Relaxed surfaces of PtCo2Cs2Te6 (P21/c)

Miller indices refer to the conventional cell with roughly a = 9.0 Å, b = 11.6 Å, c = 6.8 Å, beta = 106.6°. A slab's termination, or an adsorbate's site, needn't be the most stable one. Unless it was free, the lattice is the bulk crystal's, which may come from another functional.

A (100) slab (8 Co, 8 Cs, 4 Pt and 24 Te atoms), relaxed in PBEsol:
44
Lattice="6.8024 0 0 0 11.6509 0 0 0 33.404" pbc="T T F"
Cs 0.545 5.919 8.503
Cs 3.946 11.557 8.503
Te 5.137 2.058 11.074
Te 1.736 3.768 11.074
Te 4.94 5.848 11.121
Te 1.539 11.629 11.121
Te 1.8 7.91 11.175
Te 5.201 9.566 11.175
Pt 3.954 0.002 12.359
Co 0.524 1.946 12.38
Co 3.925 3.879 12.38
Pt 0.553 5.824 12.359
Co 3.98 7.766 12.484
Co 0.578 9.711 12.484
Te 2.719 2.01 13.65
Te 6.12 3.816 13.65
Te 6.293 0.026 13.679
Te 2.892 5.799 13.679
Te 6.23 7.813 13.743
Te 2.829 9.664 13.743
Cs 4.805 1.683 16.663
Cs 1.403 4.142 16.663
Cs 4.102 7.509 16.741
Cs 0.701 9.968 16.741
Te 2.677 1.987 19.661
Te 6.078 3.838 19.661
Te 2.613 5.852 19.725
Te 6.015 11.625 19.725
Te 6.188 7.835 19.754
Te 2.787 9.641 19.754
Co 4.927 1.94 20.92
Co 1.526 3.885 20.92
Pt 4.953 5.827 21.045
Co 1.581 7.771 21.024
Co 4.982 9.705 21.024
Pt 1.551 11.649 21.045
Te 0.305 2.085 22.229
Te 3.706 3.741 22.229
Te 3.967 0.022 22.283
Te 0.565 5.803 22.283
Te 3.77 7.883 22.33
Te 0.369 9.593 22.33
Cs 1.559 0.094 24.901
Cs 4.961 5.732 24.901
